Relaxed point defects in SnGeSi2 (I-42d)

Each is one defect in a periodic cell, named by the atoms that it adds and removes. Nearby atoms may have rearranged, and its site needn't be the most stable one. Unless it was free, the lattice is the bulk crystal's, which may come from another functional.

Al in place of one Si atom (AlGe24Si47Sn24, charge -1), relaxed in r2SCAN:
96
Lattice="-8.6823 -8.6823 -5.7544 8.6823 -8.6823 -5.7544 5.7882 -5.7882 11.5088" pbc="T T T"
Al 1.627 -15.916 -10.069
Sn -0.01 -14.458 -8.627
Si 1.472 -18.678 -7.177
Si -4.342 -12.867 -7.188
Si 1.426 -12.865 -7.189
Sn 2.884 -14.481 -5.769
Ge -5.786 -11.562 -5.752
Ge 0.007 -11.561 -5.742
Ge 5.776 -11.596 -5.748
Sn -2.905 -8.677 -5.749
Sn 2.9 -8.684 -5.748
Sn 8.673 -8.697 -5.749
Si 4.501 -18.817 -4.307
Si 1.302 -15.929 -4.321
Si -1.281 -13.03 -4.315
Si 4.475 -13.042 -4.323
Si -4.479 -10.138 -4.293
Si 1.296 -10.117 -4.304
Si 7.074 -10.141 -4.338
Si -1.3 -7.235 -4.315
Si 4.5 -7.234 -4.316
Sn 2.898 -17.37 -2.876
Ge 0.015 -14.479 -2.878
Ge 5.787 -14.472 -2.877
Sn -2.876 -11.588 -2.88
Sn 2.899 -11.575 -2.878
Sn 8.687 -11.562 -2.88
Ge 0.001 -8.672 -2.865
Ge 5.803 -8.683 -2.879
Sn -2.906 -5.794 -2.877
Sn 2.901 -5.786 -2.878
Ge -5.761 -8.706 -2.842
Si 7.241 -13.17 -1.453
Si 4.341 -21.576 -1.441
Si -1.44 -15.767 -1.439
Si 4.351 -15.779 -1.435
Si 1.454 -13.173 -1.44
Si -1.442 -9.98 -1.432
Si 4.35 -9.974 -1.443
Si -4.326 -7.412 -1.423
Si 1.451 -7.375 -1.435
Si 7.232 -7.371 -1.434
Si -1.451 -4.191 -1.449
Ge 2.908 -20.26 0.001
Sn 0.008 -17.364 0.003
Sn 5.791 -17.384 0.008
Ge -2.88 -14.461 0.002
Ge 2.9 -14.474 -0.003
Ge 8.673 -14.473 -0.002
Sn 0.01 -11.574 0.005
Sn 5.8 -11.576 -0.007
Sn 11.576 -11.591 0.023
Ge -2.876 -8.679 0.021
Ge 2.903 -8.675 -0.002
Ge 8.686 -8.686 -0.009
Sn 0.005 -5.771 0
Sn 5.786 -5.79 0.009
Si 1.585 -15.898 1.446
Si 7.385 -15.926 1.438
Si -1.592 -13.013 1.444
Si 4.208 -13.027 1.423
Si 9.974 -13.042 1.443
Si 1.61 -10.124 1.435
Si 7.392 -10.129 1.434
Si -1.58 -7.224 1.439
Si 4.189 -7.228 1.448
Si 1.603 -4.33 1.44
Si 4.178 -18.804 1.461
Ge 8.683 -17.375 2.878
Ge 2.881 -17.348 2.877
Sn -0.007 -14.458 2.896
Sn 5.79 -14.479 2.876
Sn 11.572 -14.478 2.882
Ge -2.89 -11.575 2.894
Ge 2.917 -11.581 2.859
Ge 8.686 -11.58 2.878
Sn 0.01 -8.668 2.872
Sn 5.794 -8.682 2.877
Ge 2.891 -5.783 2.887
Si 4.334 -16.063 4.322
Si 10.126 -16.08 4.318
Si 7.238 -12.882 4.312
Si 1.464 -12.845 4.303
Si -1.422 -10.266 4.303
Si 4.345 -10.279 4.312
Si 10.135 -10.286 4.318
Si 1.454 -7.084 4.326
Si 4.347 -4.489 4.319
Ge 0.029 -11.551 5.725
Ge 5.791 -11.585 5.748
Sn 2.917 -8.669 5.767
Si 1.309 -10.118 7.172
Si 7.086 -10.139 7.181
Si 4.511 -7.224 7.195
Ge 5.799 -8.692 8.623
Si 7.216 -7.39 10.068

Ga in place of one Ge atom (GaGe23Si48Sn24, charge -1), relaxed in r2SCAN:
96
Lattice="-8.6823 -8.6823 -5.7544 8.6823 -8.6823 -5.7544 5.7882 -5.7882 11.5088" pbc="T T T"
Sn -0.002 -17.36 -11.499
Si 1.598 -15.916 -10.06
Sn -0.024 -14.48 -8.625
Si 1.44 -18.64 -7.185
Si -4.347 -12.872 -7.19
Si 1.445 -12.889 -7.193
Ge -0.003 -11.59 -5.755
Sn 2.884 -8.692 -5.752
Sn 2.889 -14.475 -5.729
Ge 5.797 -11.567 -5.75
Si 4.477 -18.812 -4.317
Si 1.276 -15.921 -4.324
Si -1.3 -13.037 -4.317
Si 4.497 -13.017 -4.322
Si -4.486 -10.13 -4.327
Si 1.293 -10.144 -4.315
Si 7.087 -10.125 -4.304
Si -1.301 -7.24 -4.316
Si 4.481 -7.24 -4.328
Sn 2.884 -17.344 -2.884
Ge 0.017 -14.468 -2.873
Ge 5.789 -14.463 -2.874
Sn -2.896 -11.585 -2.881
Sn 2.897 -11.581 -2.868
Sn 8.704 -11.569 -2.87
Ge -5.786 -8.702 -2.881
Ge -0.002 -8.691 -2.878
Ge 5.782 -8.663 -2.879
Sn -2.902 -5.796 -2.872
Sn 2.892 -5.79 -2.878
Si -1.444 -15.774 -1.451
Si 4.338 -21.556 -1.436
Si 4.344 -15.768 -1.439
Si 1.439 -13.168 -1.429
Si 7.234 -13.161 -1.441
Si -1.453 -9.983 -1.437
Si 4.351 -9.982 -1.44
Si -4.356 -7.388 -1.438
Si 1.445 -7.392 -1.443
Si 7.237 -7.406 -1.434
Si -1.451 -4.193 -1.439
Sn 5.789 -17.358 0.002
Ge 2.886 -14.476 0
Ge 8.681 -14.461 -0.001
Sn -0.001 -11.57 0.011
Sn 5.793 -11.573 0.024
Ge -2.903 -8.684 0
Ge 2.901 -8.683 -0.002
Ga 8.678 -8.681 0.001
Sn 0.001 -5.794 -0.003
Sn 5.791 -5.797 -0.021
Ge 2.888 -2.893 -0.004
Si 4.192 -18.811 1.43
Si 1.591 -15.924 1.436
Si 7.391 -15.916 1.437
Si -1.604 -13.024 1.438
Si 4.181 -13.029 1.43
Si 9.976 -13.011 1.437
Si 1.598 -10.122 1.441
Si 7.401 -10.127 1.431
Si -1.603 -7.235 1.436
Si 4.201 -7.238 1.436
Si 1.593 -4.347 1.434
Ge 2.891 -17.369 2.876
Ge 8.676 -17.368 2.886
Sn -0.004 -14.473 2.877
Sn 5.784 -14.472 2.872
Sn 11.57 -14.465 2.875
Ge -2.902 -11.573 2.877
Ge 2.893 -11.577 2.878
Ge 8.659 -11.58 2.882
Sn -0.002 -8.678 2.881
Sn 5.793 -8.706 2.871
Ge 2.9 -5.792 2.873
Si 4.345 -16.074 4.308
Si 10.129 -16.07 4.315
Si 1.445 -12.874 4.315
Si 7.232 -12.886 4.32
Si -1.449 -10.28 4.315
Si 4.334 -10.277 4.32
Si 10.126 -10.28 4.301
Si 1.447 -7.08 4.318
Si 4.342 -4.498 4.32
Sn 2.898 -14.477 5.747
Ge 11.567 -11.572 5.749
Sn 8.68 -8.689 5.749
Ge 5.795 -5.798 5.747
Sn 2.888 -2.888 5.733
Ge -0.004 -11.579 5.758
Ge 5.782 -11.582 5.755
Sn 2.888 -8.684 5.76
Si 1.291 -10.129 7.197
Si 7.081 -10.133 7.19
Si 4.489 -7.233 7.193
Ge 5.784 -8.684 8.631
Si 7.225 -7.382 10.07

P in place of one Si atom (Ge12PSi23Sn12, charge -1), relaxed in r2SCAN:
48
Lattice="2.8941 -8.6823 -5.7544 2.8941 8.6823 -5.7544 8.6823 -2.8941 5.7544" pbc="T T T"
Sn 5.729 -2.891 -8.67
Sn 5.78 2.889 -8.632
Si 4.311 -4.518 -7.212
Si 7.193 -1.287 -7.226
Si 4.327 1.266 -7.225
Ge 5.838 -5.74 -5.794
Sn 2.899 -2.909 -5.755
Sn 8.692 -2.855 -5.784
Ge 5.765 -0.005 -5.76
Ge 5.729 5.815 -5.777
Sn 3.049 -8.509 -5.539
Si 12.884 -4.319 -4.422
Si 7.126 -4.321 -4.314
Si 4.48 -1.457 -4.303
Si 10.291 -1.444 -4.332
Si 7.074 1.449 -4.319
Si 4.463 4.343 -4.323
P 5.218 -6.495 -3.631
Ge 5.801 -8.657 -2.857
Sn 8.698 -5.803 -2.876
Ge 5.781 -2.913 -2.878
Ge 11.573 -2.939 -2.924
Sn 2.843 -0.056 -2.853
Sn 8.672 -0.016 -2.895
Ge 5.759 2.89 -2.891
Si 4.322 1.556 -1.454
Si 10.108 1.592 -1.457
Si 7.214 4.194 -1.459
Si 10.155 -10.077 -1.403
Si 7.27 -7.401 -1.402
Si 4.298 -4.172 -1.413
Si 10.138 -4.202 -1.44
Si 1.324 -1.555 -1.362
Si 7.222 -1.603 -1.437
Ge 8.726 -8.715 -0.017
Sn 5.777 -5.786 -0.019
Ge 8.674 -2.912 -0.013
Sn 5.771 -0.015 0.011
Sn 11.566 -0.008 -0.027
Ge 8.653 2.883 -0.02
Si 9.985 -7.26 1.424
Si 7.364 -4.35 1.437
Si 9.981 -1.467 1.435
Si 4.129 -1.438 1.42
Si 7.378 1.424 1.439
Ge 8.689 -5.799 2.874
Sn 5.76 -2.874 2.859
Ge 8.644 -0.054 2.876

P in place of one Si atom (Ge24PSi47Sn24, charge +1), relaxed in r2SCAN:
96
Lattice="-8.6823 -8.6823 -5.7544 8.6823 -8.6823 -5.7544 5.7882 -5.7882 11.5088" pbc="T T T"
P 1.59 -15.916 -10.068
Sn -0.018 -14.463 -8.61
Si 1.424 -18.656 -7.196
Si -4.339 -12.88 -7.196
Si 1.47 -12.878 -7.19
Sn -2.89 -14.469 -5.755
Ge -0.005 -11.586 -5.76
Ge 5.797 -11.567 -5.758
Sn -2.88 -8.685 -5.751
Sn 2.892 -8.683 -5.753
Sn 2.904 -14.467 -5.734
Si 4.484 -18.807 -4.323
Si 1.295 -15.911 -4.307
Si -1.304 -13.02 -4.316
Si 4.505 -13.011 -4.308
Si -4.496 -10.128 -4.337
Si 1.298 -10.138 -4.323
Si 7.086 -10.129 -4.293
Si -1.288 -7.236 -4.315
Si 4.484 -7.235 -4.314
Sn 2.893 -17.364 -2.873
Ge -0.008 -14.465 -2.871
Ge 5.791 -14.47 -2.872
Sn -2.903 -11.57 -2.87
Sn 2.89 -11.58 -2.875
Sn 8.681 -11.592 -2.871
Ge -5.785 -8.692 -2.874
Ge 0.002 -8.69 -2.88
Ge 5.773 -8.684 -2.872
Sn -2.88 -5.787 -2.876
Sn 2.888 -5.791 -2.872
Si 4.339 -21.53 -1.437
Si -1.45 -15.769 -1.438
Si 4.335 -15.759 -1.441
Si 1.442 -13.173 -1.437
Si 7.232 -13.179 -1.427
Si -1.448 -9.979 -1.441
Si 4.335 -9.987 -1.433
Si -4.345 -7.364 -1.444
Si 1.444 -7.393 -1.44
Si 7.233 -7.41 -1.438
Si -1.441 -4.192 -1.43
Sn 5.789 -17.347 0
Ge 2.891 -14.466 0.003
Ge 8.692 -14.47 0.003
Sn -5.785 -11.571 -0.009
Sn -0.004 -11.577 0.003
Sn 5.784 -11.578 0.01
Ge -2.901 -8.685 -0.009
Ge 2.89 -8.687 0.002
Ge 8.681 -8.681 0.017
Sn -0.001 -5.8 0.006
Ge 2.894 -2.908 0.001
Si 4.193 -18.81 1.417
Si 1.606 -15.928 1.432
Si 7.389 -15.909 1.441
Si -1.603 -13.031 1.431
Si 4.182 -13.024 1.447
Si 9.982 -13.013 1.438
Si 1.592 -10.132 1.441
Si 7.382 -10.133 1.445
Si -1.607 -7.242 1.44
Si 4.193 -7.243 1.431
Si 1.596 -4.351 1.439
Ge 2.901 -17.372 2.884
Ge 8.683 -17.355 2.881
Sn 0.003 -14.477 2.864
Sn 5.788 -14.465 2.882
Sn 11.582 -14.469 2.879
Ge -2.896 -11.576 2.865
Ge 2.885 -11.572 2.89
Ge 8.682 -11.576 2.882
Sn -0.001 -8.69 2.883
Sn 5.785 -8.683 2.88
Ge 2.9 -5.794 2.874
Si 4.347 -16.071 4.311
Si 10.132 -16.061 4.316
Si 1.444 -12.897 4.319
Si 7.235 -12.869 4.321
Si -1.472 -10.283 4.319
Si 4.34 -10.281 4.319
Si 10.123 -10.275 4.313
Si 1.446 -7.087 4.312
Si 4.337 -4.494 4.312
Sn 14.455 -14.476 5.74
Ge 0.002 -11.568 5.752
Ge 5.789 -11.569 5.761
Ge 11.562 -11.573 5.757
Sn 2.884 -8.691 5.751
Sn 8.678 -8.681 5.758
Ge 5.78 -5.795 5.752
Si 1.293 -10.134 7.214
Si 7.085 -10.122 7.201
Si 4.483 -7.24 7.194
Ge 5.783 -8.675 8.643
Si 7.255 -7.384 10.072

P in place of one Si atom (Ge24PSi47Sn24, atomic moments summing to 0.4 μB), relaxed in r2SCAN:
96
Lattice="-8.6823 -8.6823 -5.7544 8.6823 -8.6823 -5.7544 5.7882 -5.7882 11.5088" pbc="T T T"
P 1.595 -15.918 -10.068
Sn -0.032 -14.454 -8.624
Si 1.433 -18.663 -7.196
Si -4.339 -12.882 -7.192
Si 1.461 -12.888 -7.197
Ge -0.004 -11.593 -5.766
Ge 5.792 -11.574 -5.755
Sn -2.89 -8.689 -5.752
Sn 8.658 -8.696 -5.757
Sn 2.893 -14.48 -5.737
Si 4.483 -18.809 -4.322
Si 1.285 -15.923 -4.31
Si -1.301 -13.028 -4.319
Si 4.496 -13.023 -4.311
Si -4.496 -10.136 -4.332
Si 1.293 -10.138 -4.329
Si 7.078 -10.137 -4.294
Si -1.295 -7.238 -4.314
Si 4.481 -7.24 -4.317
Sn 2.888 -17.365 -2.876
Ge -0.009 -14.473 -2.873
Ge 5.785 -14.48 -2.874
Sn -2.899 -11.578 -2.876
Sn 2.885 -11.582 -2.878
Sn 8.678 -11.594 -2.869
Ge -5.779 -8.71 -2.87
Ge -0.002 -8.695 -2.881
Ge 5.773 -8.688 -2.875
Sn -2.892 -5.792 -2.87
Sn 2.888 -5.797 -2.869
Si 4.341 -21.539 -1.432
Si -1.452 -15.771 -1.436
Si 4.332 -15.765 -1.44
Si 1.438 -13.18 -1.439
Si 7.225 -13.186 -1.43
Si -1.45 -9.987 -1.444
Si 4.33 -9.986 -1.438
Si -4.353 -7.382 -1.44
Si 1.44 -7.401 -1.439
Si 7.237 -7.408 -1.449
Si -1.448 -4.188 -1.435
Sn 5.785 -17.357 0.004
Ge 2.888 -14.47 0.001
Ge 8.683 -14.471 0.005
Sn -0.007 -11.583 0.004
Sn 5.775 -11.583 0.004
Ge -2.899 -8.69 -0.012
Ge 2.885 -8.693 0.003
Ge 8.678 -8.689 0.007
Sn -0.004 -5.799 -0.002
Sn 5.791 -5.798 -0.002
Ge 2.891 -2.909 0.002
Si 4.175 -18.808 1.421
Si 1.594 -15.922 1.435
Si 7.385 -15.914 1.445
Si -1.613 -13.028 1.435
Si 4.179 -13.027 1.446
Si 9.973 -13.022 1.443
Si 1.588 -10.135 1.446
Si 7.376 -10.138 1.438
Si -1.606 -7.24 1.433
Si 4.183 -7.248 1.434
Si 1.59 -4.355 1.438
Ge 2.89 -17.368 2.882
Ge 8.682 -17.363 2.884
Sn -0.006 -14.47 2.867
Sn 5.783 -14.47 2.885
Sn 11.578 -14.471 2.883
Ge -2.901 -11.574 2.87
Ge 2.885 -11.576 2.892
Ge 8.676 -11.579 2.879
Sn -0.009 -8.687 2.884
Sn 5.782 -8.686 2.88
Ge 2.893 -5.798 2.875
Si 4.34 -16.079 4.314
Si 10.133 -16.069 4.318
Si 1.435 -12.891 4.321
Si 7.23 -12.869 4.32
Si -1.469 -10.288 4.322
Si 4.337 -10.283 4.321
Si 10.119 -10.279 4.312
Si 1.44 -7.087 4.314
Si 4.337 -4.498 4.309
Ge 0.003 -11.56 5.745
Sn 8.677 -14.473 5.751
Ge 5.785 -11.571 5.763
Ge 11.559 -11.577 5.755
Sn 2.884 -8.692 5.752
Sn 8.673 -8.688 5.761
Ge 5.777 -5.796 5.753
Sn 2.894 -2.9 5.75
Si 1.291 -10.135 7.21
Si 7.079 -10.132 7.207
Si 4.481 -7.243 7.195
Ge 5.782 -8.675 8.643
Si 7.248 -7.381 10.077

P in place of one Si atom (Ge12PSi23Sn12, charge -1), relaxed in HSE06:
48
Lattice="2.8941 -8.6823 -5.7544 2.8941 8.6823 -5.7544 8.6823 -2.8941 5.7544" pbc="T T T"
Sn 5.726 -2.895 -8.665
Sn 5.781 2.887 -8.626
Si 4.302 -4.518 -7.205
Si 7.196 -1.29 -7.229
Si 4.318 1.267 -7.227
Ge 5.831 -5.744 -5.783
Sn 8.7 -2.846 -5.781
Ge 5.762 -0.006 -5.767
Ge 5.732 5.812 -5.782
Sn 2.902 -2.906 -5.744
Sn 3.061 -8.5 -5.526
Si 12.886 -4.326 -4.424
Si 7.133 -4.317 -4.326
Si 4.481 -1.449 -4.297
Si 10.294 -1.433 -4.323
Si 7.069 1.443 -4.319
Si 4.464 4.35 -4.319
P 5.21 -6.493 -3.621
Ge 5.795 -8.656 -2.867
Sn 8.688 -5.799 -2.879
Ge 5.786 -2.916 -2.885
Ge 11.574 -2.944 -2.929
Sn 8.668 -0.013 -2.891
Ge 5.757 2.888 -2.891
Sn 2.841 -0.051 -2.849
Si 10.115 1.587 -1.458
Si 7.208 4.196 -1.458
Si 10.16 -10.078 -1.401
Si 7.263 -7.4 -1.408
Si 4.306 -4.174 -1.418
Si 10.143 -4.212 -1.442
Si 1.321 -1.555 -1.361
Si 7.214 -1.601 -1.436
Si 4.322 1.556 -1.447
Ge 8.723 -8.713 -0.023
Sn 5.772 -5.791 -0.021
Ge 8.677 -2.913 -0.023
Sn 5.775 -0.01 0.018
Sn 11.571 -0.005 -0.021
Ge 8.654 2.88 -0.027
Si 9.986 -7.266 1.424
Si 7.364 -4.351 1.427
Si 9.983 -1.472 1.428
Si 4.132 -1.444 1.419
Si 7.379 1.432 1.446
Ge 8.689 -5.797 2.87
Sn 5.765 -2.879 2.859
Ge 8.647 -0.058 2.872
